Relaxed surfaces of Nd4Se5Te (I-4)

Miller indices refer to the conventional cell with roughly a = 8.9 Å, c = 27.2 Å. A slab's termination, or an adsorbate's site, needn't be the most stable one. Unless it was free, the lattice is the bulk crystal's, which may come from another functional.

A (323) slab (80 Nd, 100 Se and 20 Te atoms), relaxed in r2SCAN+rVV10 with the first 82 atoms held:
200
Lattice="19.6211 0 0 2.8249 23.1767 0 0 0 28.8748" pbc="T T F"
Nd 1.49 3.74 12.008
Nd 3.376 19.188 12.009
Se 20.06 6.728 12.235
Se 10.212 6.791 12.224
Se 11.091 14.532 12.227
Se 20.83 14.659 12.191
Se 21.974 22.181 12.172
Te 12.045 22.101 12.272
Se 8.896 10.88 12.547
Se 7.997 3.138 12.592
Nd 13.267 6.153 12.579
Nd 15.3 21.46 12.636
Te 9.783 18.702 12.659
Se 7.74 21.589 12.666
Se 6.031 5.977 12.828
Se 6.998 13.709 12.763
Nd 18.339 13.307 13.1
Nd 17.509 5.486 13.168
Nd 19.497 21.005 13.277
Se 11.506 4.022 13.743
Se 12.404 11.699 13.721
Nd 14.766 9.912 13.844
Nd 15.79 17.376 13.781
Se 13.6 19.308 13.787
Nd 13.934 2.068 13.861
Se 18.935 3.031 13.903
Te 20.038 10.744 13.924
Se 20.829 18.427 13.934
Nd 5.113 3.322 13.972
Te 3.81 13.049 13.968
Nd 9.803 1.372 14.083
Se 2.442 1.563 14.101
Se 2.914 5.322 14.118
Nd 11.816 16.733 14.117
Se 4.287 16.96 14.081
Nd 6.944 18.688 14.104
Se 4.828 20.719 14.1
Se 3.506 9.04 14.179
Nd 10.614 9.087 14.186
Nd 6.092 10.838 14.155
Nd 8.713 5.382 14.403
Nd 9.652 13.11 14.402
Se 16.429 0.725 14.62
Se 6.546 0.853 14.585
Se 7.69 8.374 14.566
Se 8.601 16.098 14.628
Se 18.374 16.161 14.617
Te 17.383 8.295 14.666
Se 17.058 20.25 14.941
Nd 1.016 7.653 15.029
Se 16.159 12.508 14.986
Nd 21.43 15.524 14.972
Te 15.12 4.895 15.053
Se 13.077 7.783 15.059
Se 14.193 15.347 15.222
Se 15.16 23.079 15.157
Nd 6.88 22.677 15.494
Nd 6.05 14.856 15.561
Nd 5.213 7.199 15.671
Se 19.669 13.393 16.137
Se 20.566 21.069 16.115
Nd 1.506 3.569 16.175
Se 18.938 5.502 16.181
Nd 3.307 19.282 16.238
Se 6.545 4.62 16.327
Nd 2.475 11.438 16.254
Se 7.476 12.401 16.297
Te 8.579 20.114 16.317
Nd 13.275 12.692 16.366
Te 11.972 22.42 16.361
Nd 17.154 2.927 16.511
Se 9.624 3.154 16.475
Nd 12.281 4.881 16.498
Se 10.165 6.913 16.494
Nd 17.965 10.742 16.477
Se 10.605 10.933 16.495
Se 11.077 14.692 16.512
Nd 14.254 20.208 16.549
Se 11.668 18.41 16.573
Nd 18.776 18.457 16.58
Nd 16.875 14.752 16.797
Nd 17.814 22.48 16.796
Se 13.801 7.827 7.896
Se 14.695 15.564 8.007
Se 16.81 0.226 8.757
Se 17.495 8.218 8.882
Se 18.421 16.106 8.895
Te 10.246 17.586 8.954
Te 6.54 15.055 9.073
Se 8.387 2.026 9.231
Se 8.686 6.142 9.177
Nd 20.043 6.603 9.309
Nd 11.176 7.657 9.31
Se 9.308 9.904 9.34
Se 13.655 12.353 9.345
Se 9.708 13.574 9.317
Nd 22.1 22.096 9.327
Nd 15.594 5.941 9.394
Nd 20.916 14.321 9.381
Se 10.215 21.497 9.363
Nd 12.782 22.967 9.44
Nd 12.193 15.129 9.482
Nd 16.382 13.639 9.591
Se 14.833 20.514 9.568
Nd 17.939 21.301 9.616
Nd 14.868 9.685 9.698
Te 3.797 12.726 9.654
Nd 15.825 17.437 9.713
Se 5.057 20.805 9.799
Se 12.622 5.168 9.883
Se 2.847 5.282 9.894
Te 1.697 9.302 9.929
Se 0.68 1.502 10.138
Se 18.944 12.353 10.148
Se 2.57 16.99 10.144
Nd 7.146 12.173 10.159
Se 18.288 4.466 10.299
Nd 7.968 19.887 10.316
Se 20.316 19.892 10.327
Nd 9.983 4.043 10.637
Nd 12.082 19.365 10.797
Nd 11.21 11.663 10.901
Nd 8.621 15.852 11.208
Se 4.279 2.173 11.289
Nd 7.804 8.095 11.284
Se 5.526 9.808 11.303
Nd 6.685 0.661 11.406
Te 11.849 1.34 11.371
Nd 18.553 9.434 11.435
Se 6.23 17.799 11.403
Nd 17.598 1.591 11.505
Se 12.648 9.065 11.521
Nd 4.524 15.186 11.463
Se 13.556 16.892 11.471
Nd 19.469 17.159 11.461
Te 15.224 3.658 11.559
Nd 3.545 7.461 11.686
Se 16.274 11.349 11.741
Se 15.721 7.575 11.772
Se 16.654 15.375 11.81
Se 17.27 19.158 11.766
Nd 5.274 22.957 11.84
Se 17.785 22.92 11.853
Se 14.822 10.187 16.912
Se 15.944 17.68 16.945
Se 4.111 2.34 16.952
Se 13.918 2.317 17.023
Se 4.995 10.123 16.996
Te 5.87 17.625 17.135
Se 2.723 6.474 17.327
Se 19.587 1.43 17.362
Nd 9.033 17.028 17.422
Se 21.281 17.094 17.414
Se 4.682 21.787 17.38
Se 20.44 9.281 17.5
Te 3.65 14.303 17.472
Nd 7.106 1.395 17.632
Nd 12.309 8.851 17.737
Nd 13.446 16.626 17.947
Nd 11.215 0.909 18.05
Nd 8.559 5.132 18.458
Nd 9.62 12.591 18.579
Se 15.681 21.848 18.563
Nd 4.621 4.604 18.742
Se 14.718 14.033 18.675
Nd 20.455 14.202 18.688
Se 7.609 14.78 18.677
Nd 10.914 20.502 18.72
Nd 21.532 21.958 18.744
Te 13.9 6.5 18.78
Se 6.071 7.106 18.843
Nd 5.859 12.387 18.765
Nd 6.659 20.033 18.85
Se 7.941 22.676 18.84
Nd 19.546 6.465 18.877
Nd 2.562 0.86 19.002
Se 16.49 0.974 18.987
Nd 3.581 8.662 19.059
Se 18.05 12.447 19.101
Se 18.455 16.234 19.101
Se 18.983 20.263 19.066
Se 17.216 4.64 19.3
Se 13.405 19.143 19.316
Te 17.223 8.678 19.419
Nd 15.252 11.267 19.446
Nd 14.452 3.589 19.474
Se 1.718 3.855 19.475
Se 12.398 11.257 19.512
Se 3.331 19.476 19.5
Te 11.337 3.752 19.638
Se 2.637 11.626 19.589
Se 6.874 3.341 19.866
Nd 20.482 18.189 19.912
Se 8.96 18.657 19.87
Te 8.882 0.121 19.964
Nd 18.854 2.388 19.984
Nd 19.768 10.225 20.132
Se 7.869 11.07 20.086
Se 1.525 7.846 20.942
Se 0.582 0.095 20.963

A (134) slab (64 Nd, 80 Se and 16 Te atoms), relaxed in r2SCAN+rVV10 with the first 74 atoms held:
160
Lattice="14.9946 0 0 -5.3403 27.7892 0 0 0 28.321" pbc="T T F"
Nd 7.091 16.821 11.835
Se 7.79 3.017 11.873
Se 0.191 8.983 11.859
Se 7.751 9.015 11.882
Nd -2.554 27.205 11.865
Se 0.757 5.607 12.055
Se 5.651 19.494 12.087
Nd 2.974 17.861 12.276
Te -0.262 18.676 12.304
Se 0.504 27.579 12.351
Se 0.168 1.37 12.535
Nd -0.59 15.414 12.578
Se 11.103 2.412 12.668
Nd 7.659 11.947 12.705
Nd 8.251 20.796 12.717
Te -1.504 24.208 12.724
Te 3.553 2.355 12.824
Nd 2.874 10.245 12.829
Te 1.5 13.024 12.831
Se 6.271 26.861 12.985
Nd -1.33 11.271 13.064
Se 10.612 12.011 13.065
Se -3.862 20.973 13.155
Nd 3.558 5.399 13.41
Nd 10.276 8.698 13.424
Nd 10.375 14.961 13.542
Se 9.263 17.742 13.648
Se 5.951 22.58 13.568
Nd 13.61 3.648 13.66
Nd 4.379 14.106 13.654
Se 9.227 23.691 13.674
Se 1.863 23.752 13.708
Se 12.486 6.415 13.818
Se 6.444 5.482 13.929
Se 2.448 20.299 13.895
Se 7.282 14.541 14.073
Nd 8.966 26.625 14.198
Nd 6.322 2.359 14.395
Nd 6.264 8.408 14.411
Se 1.835 16.093 14.416
Nd 4.421 24.953 14.447
Nd 0.116 7.547 14.478
Se 5.119 11.148 14.485
Se -2.479 17.115 14.472
Se 5.081 17.147 14.494
Se -1.913 13.738 14.667
Se 2.98 27.626 14.699
Nd 0.304 25.992 14.889
Te -2.932 26.807 14.916
Se 3.174 7.922 14.964
Se 12.493 9.502 15.148
Nd -3.261 23.546 15.19
Nd 10.921 1.138 15.329
Te 1.167 4.55 15.336
Se 8.433 10.544 15.28
Nd 4.989 20.079 15.318
Te 0.883 10.487 15.436
Nd 0.204 18.376 15.441
Te -1.17 21.155 15.443
Se 8.941 7.203 15.597
Nd 10.994 19.402 15.677
Se 7.941 20.143 15.677
Se 13.803 1.315 15.768
Nd 0.888 13.53 16.023
Nd 7.606 16.83 16.037
Se 8.621 2.923 16.181
Nd 7.705 23.092 16.154
Se 11.897 4.034 16.287
Se 4.533 4.095 16.321
Nd 10.94 11.779 16.272
Nd 1.709 22.237 16.266
Se 6.593 25.873 16.261
Se 9.816 14.547 16.43
Se 5.118 0.642 16.508
Se 11.507 10.792 7.939
Se -0.462 7.33 8.517
Se 7.097 7.533 8.525
Te 2.581 10.24 9.128
Se 7.944 11.415 9.146
Se 10.598 0.859 9.247
Nd -0.937 10.146 9.199
Se 2.83 0.885 9.337
Nd 9.553 8.987 9.262
Se 1.714 27.378 9.261
Nd 6.216 13.746 9.512
Nd 5.623 9.635 9.75
Te 1.53 22.086 9.776
Te 4.128 4.846 9.871
Nd 1.99 7.333 9.989
Nd 5.452 1.743 10.241
Nd 11.012 12.698 10.186
Se 8.492 22.158 10.237
Nd 10.433 3.464 10.264
Se 13.371 3.681 10.273
Se 8.972 18.466 10.4
Se -1.132 12.73 10.492
Nd 1.442 3.054 10.589
Se 10.048 6.345 10.623
Se 8.553 14.429 10.828
Se 4.537 15.695 10.824
Nd 12.915 0.505 10.905
Nd 1.167 24.863 10.873
Nd 13.137 6.642 10.971
Se 11.884 15.516 11.034
Nd 7.009 6.023 11.074
Se 11.892 9.417 11.089
Se 9.763 26.143 11.126
Nd -4.372 23.385 11.245
Se 5.001 12.101 11.347
Se 3.973 24.993 11.399
Nd 8.898 0.054 11.566
Se 4.489 7.9 11.796
Nd 11.439 18.333 11.799
Nd 3.707 22 11.849
Se 3.787 13.732 16.6
Se 4.609 22.74 16.663
Se -0.922 24.328 16.911
Nd 11.574 7.213 16.955
Nd 3.376 16.704 16.987
Nd 7.214 5.317 17.058
Se 2.511 19.432 17.053
Nd -2.553 15.709 17.158
Se 10.351 21.936 17.217
Se 9.832 25.413 17.211
Se 5.707 7.825 17.288
Nd 4.427 10.798 17.42
Nd 2.847 6.863 17.533
Se 0.547 16.065 17.471
Se 2.475 25.317 17.534
Nd -0.644 3.769 17.732
Se 9.832 17.669 17.734
Te -0.411 6.939 17.818
Nd 7.653 0.474 17.861
Se 5.873 18.18 17.927
Nd 8.263 9.15 17.975
Te -1.789 18.629 18.026
Nd -2.511 26.638 18.003
Te -1.604 12.886 18.055
Se 10.472 0.392 18.331
Se 10.969 9.713 18.327
Nd 13.458 0.038 18.5
Nd 8.348 19.913 18.645
Nd 5.31 24.907 18.603
Nd 4.503 2.37 18.682
Nd 10.282 3.429 18.678
Nd -2 21.611 18.655
Se 6.735 11.301 18.79
Te 1.461 1.536 18.901
Se 9.471 6.184 18.863
Se 2.66 9.186 18.887
Se 7.061 22.556 18.967
Se 0.848 21.943 19.192
Se 7.184 3.132 19.308
Nd 0.337 24.657 19.472
Nd 9.605 23.783 19.691
Se 12.817 2.665 19.832
Se -0.048 27.553 19.76
Se -2.515 24.455 20.045
Se 7.499 25.801 20.367
Te 10.491 20.952 20.696

A (312) slab (64 Nd, 80 Se and 16 Te atoms), relaxed in r2SCAN+rVV10 with the first 76 atoms held:
160
Lattice="14.9946 0 0 4.3139 26.2046 0 0 0 29.3868" pbc="T T F"
Te 16.161 16.822 12.23
Se 5.532 2.136 12.333
Se 13.092 2.176 12.332
Nd 8.214 3.727 12.355
Te 14.732 20.216 12.432
Nd 2.786 10.631 12.52
Se 15.156 9.329 12.668
Se 5.844 11.222 12.685
Se 17.442 22.469 12.736
Nd 6.322 14.502 12.786
Se 9.846 1.285 12.899
Nd 6.229 8.271 12.949
Nd 17.968 19.547 12.898
Nd 7.705 26.059 12.876
Se 10.46 5.442 13.142
Nd 7.091 18.449 13.166
Se 9.114 8.648 13.316
Se 4.533 17.045 13.292
Se 11.897 16.977 13.301
Te 13.825 24.081 13.465
Nd 16.703 25.44 13.477
Se 11.611 11.025 13.623
Se 4.611 26.04 13.553
Nd 0.622 2.844 13.757
Se 8.621 16.023 13.88
Nd 4.989 23.144 14.008
Se 13.774 5.433 14.141
Se 9.263 20.272 14.068
Nd 1.285 7.016 14.197
Te 6.223 5.481 14.3
Nd 10.921 14.083 14.265
Se 7.941 23.41 14.258
Se 8.321 12.663 14.539
Se 13.803 14.487 14.511
Se 10.411 25.752 14.509
Nd 14.404 17.766 14.602
Nd 11.604 3.202 14.722
Se 2.838 4.519 14.658
Nd 14.306 11.562 14.736
Nd 10.994 22.816 14.701
Te 3.837 8.743 15
Se 5.081 20.301 15.102
Se 12.516 20.262 15.103
Nd 15.198 21.853 15.125
Te 2.408 12.137 15.202
Nd 5.456 2.552 15.29
Se 2.832 1.25 15.438
Se 8.514 3.143 15.455
Se 5.118 14.39 15.507
Nd 8.992 6.423 15.557
Nd 10.375 17.98 15.646
Nd 8.899 0.192 15.72
Nd 5.644 11.468 15.668
Se 16.83 19.41 15.67
Nd 9.761 10.37 15.936
Se 17.444 23.568 15.912
Se 11.784 0.568 16.086
Se 14.567 8.897 16.071
Se 7.204 8.966 16.062
Te 16.495 16.002 16.235
Nd 4.379 17.361 16.248
Se 7.282 17.961 16.323
Se 14.281 2.946 16.393
Nd 7.606 20.97 16.528
Se 11.291 7.944 16.651
Se 11.933 12.193 16.839
Nd 7.659 15.065 16.779
Se 5.763 23.559 16.911
Nd 13.591 6.004 17.036
Se 10.612 15.331 17.028
Nd 8.27 25.142 16.967
Te 13.208 23.607 17.07
Se 10.991 4.584 17.31
Se 1.479 6.408 17.281
Se 13.082 17.673 17.28
Nd 2.08 9.687 17.373
Se 1.927 6.708 7.859
Se 2.032 1.186 8.151
Nd 1.423 4.014 8.84
Se 13.652 2.974 9.067
Se 4.299 4.397 9.066
Nd 4.553 7.523 9.19
Te 7.942 1.417 9.462
Nd 4.579 1.558 9.481
Se 2.962 10.038 9.478
Se 10.398 10.119 9.699
Nd 5.357 11.832 9.879
Se 10.299 4.477 9.998
Se 6.911 9.308 10.054
Nd 11.049 1.757 10.156
Se 12.89 7.712 10.237
Nd 15.842 7.943 10.159
Se 7.585 13.572 10.336
Nd 18.699 22.806 10.335
Se 16.981 25.219 10.264
Nd 15.081 0.668 10.363
Se 9.138 25.045 10.533
Te 6.908 5.95 10.653
Nd 9.751 7.496 10.726
Se 8.948 19.382 10.854
Se 5.936 24.224 10.996
Nd 12.814 10.746 11.144
Nd 12.915 5.038 11.287
Se 11.326 13.533 11.325
Se 2.323 2.205 11.438
Te 3.568 13.66 11.424
Se 0.927 5.287 11.462
Se 5.419 20.71 11.537
Nd 8.262 22.146 11.546
Nd 8.893 11.419 11.728
Nd 13.84 14.928 11.748
Se 3.434 7.562 11.835
Se 15.119 12.432 11.79
Se 11.139 22.579 11.758
Nd 11.679 25.661 11.823
Nd 4.073 4.691 11.985
Nd 11.531 19.729 12.228
Nd 2.031 3.557 17.421
Nd 18.477 21.309 17.413
Se 9.761 22.731 17.424
Nd 13.765 14.815 17.48
Te 6.451 0.63 17.831
Se 7.781 12.19 17.896
Se 15.224 12.183 17.872
Nd 2.946 13.88 17.977
Te 4.928 3.959 18.116
Nd 12.345 20.692 18.095
Se 9.775 19.35 18.2
Nd 15.923 24.677 18.227
Nd 8.088 3.243 18.294
Se 15.678 21.47 18.329
Se 4.478 11.264 18.353
Se 7.873 6.269 18.523
Nd 15.879 18.423 18.498
Nd 13.132 9.934 18.602
Se 5.239 15.569 18.634
Nd 12.756 2.116 18.651
Se 3.773 18.882 18.773
Se 9.968 1.08 18.899
Nd 6.909 9.283 18.96
Nd 10.487 7.041 19.184
Se 9.884 9.796 19.214
Nd 10.483 12.839 19.349
Nd 11.052 16.997 19.501
Se 18.027 25.898 19.519
Te 4.173 7.665 19.575
Se 15.111 3.996 19.673
Se 13.276 7.191 19.783
Te 15.952 15.646 19.846
Nd 1.165 6.683 20.019
Nd 6.232 13.348 20.118
Se 8.664 15.042 20.087
Se 15.885 9.677 20.221
Se 12.609 14.667 20.154
Te 13.231 19.063 20.548
Nd 15.029 12.822 20.64
Nd 3.711 10.364 21.022
Se 12.546 11.37 20.968
Se 3.125 13.115 21.007
Se 6.506 10.748 21.48

A (100) slab (48 Nd, 60 Se and 12 Te atoms), relaxed in r2SCAN+rVV10 with the first 46 atoms held:
120
Lattice="8.9485 0 0 0 27.1882 0 0 0 28.9621" pbc="T T F"
Se 2.89 1.785 12.234
Se 1.59 4.941 12.246
Se 2.853 10.795 12.238
Se 1.547 14 12.301
Te 2.76 19.983 12.284
Se 1.629 23.335 12.254
Nd 2.212 16.869 12.649
Nd 2.219 7.965 12.676
Nd 2.172 26.147 12.825
Se 8.307 8.653 13.194
Se 5.108 16.393 13.225
Se 8.299 17.448 13.233
Se 5.104 25.403 13.188
Se 8.252 26.782 13.151
Te 5.154 7.205 13.318
Nd 7.877 5.629 13.823
Nd 7.728 14.636 13.776
Nd 7.904 23.914 13.816
Nd 5.695 1.041 13.906
Nd 5.519 10.32 13.867
Nd 5.546 19.223 13.859
Se 5.124 3.854 14.45
Te 8.268 20.799 14.364
Se 8.315 2.799 14.457
Se 8.318 11.809 14.494
Se 5.171 13.188 14.531
Se 5.116 22.247 14.488
Nd 2.302 12.553 14.857
Nd 2.263 3.275 15.034
Nd 2.255 21.559 15.007
Se 2.927 0.406 15.382
Te 1.714 6.389 15.398
Se 2.846 9.741 15.429
Se 1.584 15.379 15.448
Se 2.884 18.535 15.437
Se 1.621 24.389 15.445
Nd 0 9.171 16.078
Nd 4.474 15.861 16.078
Nd 0 18.018 16.078
Nd 4.474 24.921 16.078
Se 6.103 9.741 16.728
Se 7.364 15.379 16.709
Se 6.064 18.535 16.72
Se 7.328 24.389 16.712
Se 6.022 0.406 16.775
Te 7.234 6.389 16.758
Se 5.586 0.736 7.593
Se 7.939 24.516 7.598
Te 7.579 6.264 7.657
Se 7.924 15.363 8.017
Se 3.93 12.835 8.162
Te 0.618 20.811 8.264
Nd 6.64 3.292 8.452
Nd 6.854 22.055 8.5
Nd 6.743 12.933 8.651
Se 0.563 2.739 8.776
Se 3.793 3.934 8.82
Se 0.583 11.922 8.849
Se 3.909 22.115 8.767
Nd 3.224 1.07 9.298
Nd 1.193 5.549 9.322
Nd 1.671 14.68 9.306
Nd 1.313 23.783 9.316
Nd 3.135 10.415 9.427
Nd 3.104 19.229 9.402
Nd 6.761 26.154 9.671
Te 3.853 7.32 9.768
Se 4.05 16.453 9.771
Se 0.702 8.618 10.089
Se 0.836 17.393 10.123
Se 3.844 25.434 10.071
Se 0.738 26.733 10.096
Nd 6.885 7.733 10.42
Nd 6.926 16.721 10.47
Se 6.078 10.534 10.736
Te 6.162 19.791 10.724
Se 7.307 23.476 10.949
Se 6.036 1.709 10.978
Se 7.361 4.871 11.056
Se 6.983 13.831 11.263
Nd 8.847 11.275 11.543
Nd 4.485 22.816 11.548
Nd 8.921 2.111 11.559
Nd 4.456 4.404 11.571
Nd 6.687 3.223 16.903
Nd 6.626 12.577 17.169
Nd 6.722 21.573 17.171
Se 0.601 2.926 17.679
Se 3.86 3.872 17.67
Se 0.623 11.87 17.665
Se 3.859 22.156 17.665
Se 3.781 13.043 17.751
Te 0.666 20.821 17.876
Nd 3.191 0.983 18.24
Nd 3.405 10.164 18.196
Nd 1.332 14.787 18.296
Nd 3.252 19.124 18.329
Nd 1.24 5.683 18.59
Nd 1.228 23.885 18.753
Se 3.9 16.296 18.949
Se 0.634 17.51 18.943
Se 3.973 25.455 19.031
Nd 6.858 26.086 19.063
Nd 6.734 7.931 19.216
Se 0.606 8.794 19.151
Nd 6.742 16.96 19.208
Se 0.687 26.934 19.587
Te 3.786 7.336 19.818
Se 5.923 10.745 19.981
Se 7.444 23.465 20.034
Se 5.919 1.69 20.071
Se 7.924 14.163 20.076
Te 5.748 19.765 20.227
Nd 8.763 2.409 20.317
Nd 4.751 4.329 20.273
Se 7.584 5.246 20.275
Nd 8.532 11.438 20.258
Nd 4.673 22.708 20.343
Se 2.108 3.848 21.078
Se 2.114 22.95 21.229

A (215) slab (64 Nd, 80 Se and 16 Te atoms), relaxed in r2SCAN+rVV10 with the first 84 atoms held:
160
Lattice="19.6211 0 0 -9.4184 17.2129 0 0 0 30.8928" pbc="T T F"
Nd 8.394 13.633 12.016
Se 11.015 11.911 12.212
Nd 2.259 0.897 12.303
Se 9.555 0.964 12.357
Se 3.011 6.687 12.624
Se -1.744 15.341 12.59
Se 11.543 8.194 12.715
Se 15.076 5.824 12.76
Nd 0.695 4.816 12.873
Se -2.945 11.234 12.859
Se 6.991 11.168 12.911
Nd 17.72 0.551 12.954
Nd 5.919 8.212 13.092
Nd 13.541 10.655 13.157
Nd 4.787 4.141 13.295
Se 12.161 4.238 13.29
Te 1.363 10.632 13.464
Te -0.672 7.567 13.718
Se -5.259 16.276 13.65
Se 12.628 0.5 13.767
Se 7.856 3.568 13.82
Te -1.986 3.687 13.943
Nd 9.441 9.984 13.971
Se 6.939 15.328 14.019
Nd 1.024 15.675 14.037
Nd 6.739 0.585 14.131
Nd -7.587 14.504 14.071
Te 3.807 13.842 14.206
Nd 14.566 2.938 14.353
Nd -3.531 13.723 14.371
Se 2.322 2.964 14.464
Se -4.399 8.782 14.639
Se 0.393 0.078 14.718
Nd 12.997 6.822 14.905
Se -0.444 13.213 14.921
Se 9.43 13.187 14.949
Nd 10.377 2.583 15.03
Se 4.466 9.953 15.02
Se 7.993 7.69 15.146
Nd 2.273 7.957 15.24
Nd -1.429 10.209 15.151
Se 4.893 6.235 15.435
Nd 6.34 12.434 15.526
Se -5.985 12.501 15.58
Se 16.51 1.012 15.847
Se 11.755 9.666 15.813
Se 5.421 2.518 15.938
Se 8.954 0.148 15.983
Se 0.869 5.493 16.134
Se 10.554 5.558 16.082
Nd 4.777 16.353 16.096
Nd 2.18 12.088 16.177
Nd -0.203 2.536 16.315
Nd 7.419 4.979 16.381
Nd 8.868 15.678 16.518
Se -3.379 15.776 16.513
Te 14.863 4.956 16.687
Te 12.827 1.891 16.941
Se 8.241 10.601 16.873
Se -2.912 12.037 16.991
Se -7.684 15.105 17.043
Nd 3.319 4.308 17.194
Se 0.817 9.652 17.242
Te 2.095 15.224 17.166
Nd 5.912 8.828 17.295
Nd -5.097 10 17.26
Te -2.314 8.166 17.429
Nd 10.82 12.122 17.354
Nd 9.969 8.047 17.594
Nd -0.974 14.476 17.576
Se 6.403 14.502 17.687
Se 9.1 3.106 17.862
Se 4.474 11.615 17.941
Nd 6.875 1.147 18.129
Se 13.055 7.537 18.144
Se -1.656 4.278 18.244
Se 3.308 7.512 18.172
Nd -5.163 14.121 18.253
Se 1.872 2.014 18.369
Nd 12.071 4.534 18.374
Nd 15.772 2.282 18.463
Se 18.393 0.56 18.658
Nd 0.218 6.759 18.749
Se 7.514 6.825 18.803
Te 6.467 8.171 7.866
Se 12.826 11.823 8.387
Se 6.391 4.241 8.543
Se 11.172 7.509 8.546
Nd 4.63 2.032 9.107
Se 7.148 0.593 9.158
Nd 8.617 6.589 9.333
Se 9.24 12.289 9.424
Se -1.816 14.056 9.35
Se 14.115 4.13 9.451
Se 2.745 17.147 9.482
Se -6.35 16.757 9.598
Nd 4.609 6.295 9.748
Nd 6.85 10.666 9.83
Nd 11.252 10.014 9.853
Nd 11.899 13.807 9.935
Se 10.302 4.293 10.136
Se -1.046 10.034 10.069
Te 5.915 13.786 10.129
Nd 0.04 16.248 10.098
Se -1 6.208 10.559
Se 14.124 9.097 10.631
Te 4.047 9.36 10.61
Se 3.019 3.858 10.718
Nd 12.726 6.291 10.749
Nd -3.874 15.647 10.676
Te -0.265 2.286 10.932
Nd 7.909 2.991 10.879
Nd 16.579 4.113 10.933
Nd 12.344 2.333 10.981
Nd 0.983 8.526 11.206
Se 8.466 8.736 11.308
Nd -0.696 12.516 11.493
Se 1.646 14.296 11.507
Nd 4.246 15.795 11.582
Se 6.633 5.761 11.654
Nd -2.983 8.356 11.699
Se 15.224 1.474 11.755
Se 10.403 15.728 11.791
Se 5.318 1.641 11.864
Se -5.533 13.404 11.968
Se 5.565 4.066 19.034
Nd 15.592 6.338 19.266
Se 13.104 11.579 19.266
Se 1.07 12.481 19.318
Se -5.014 17.08 19.301
Nd -1.371 10.585 19.356
Nd 3.827 14.097 19.429
Se 4.954 17.07 19.426
Nd 2.63 10.038 19.596
Se 10.086 10.154 19.584
Se 9.648 14.073 19.565
Nd -7.993 16.409 19.666
Te -0.679 16.625 19.892
Nd 0.036 2.87 20.277
Te -2.759 13.341 20.291
Nd 7.169 15.531 20.254
Se 14.316 4.05 20.358
Nd 8.116 4.324 20.449
Se 10.501 6.33 20.424
Se 2.112 4.932 20.477
Nd 4.825 6.536 20.492
Se 5.552 9.297 20.543
Nd 3.801 2.333 20.737
Nd 12.42 8.75 20.735
Te -4.11 9.127 20.753
Se 0.349 8.724 20.858
Se -6.428 14.55 21.23
Nd 8.333 8.373 21.323
Nd 11.245 12.415 21.258
Nd -3.278 16.145 21.352
Se 6.509 1.901 21.629
Se 5.583 13.758 21.57
Se 1.446 1.102 21.97
Se 6.931 6.057 22.413
Te 10.656 9.874 23.111
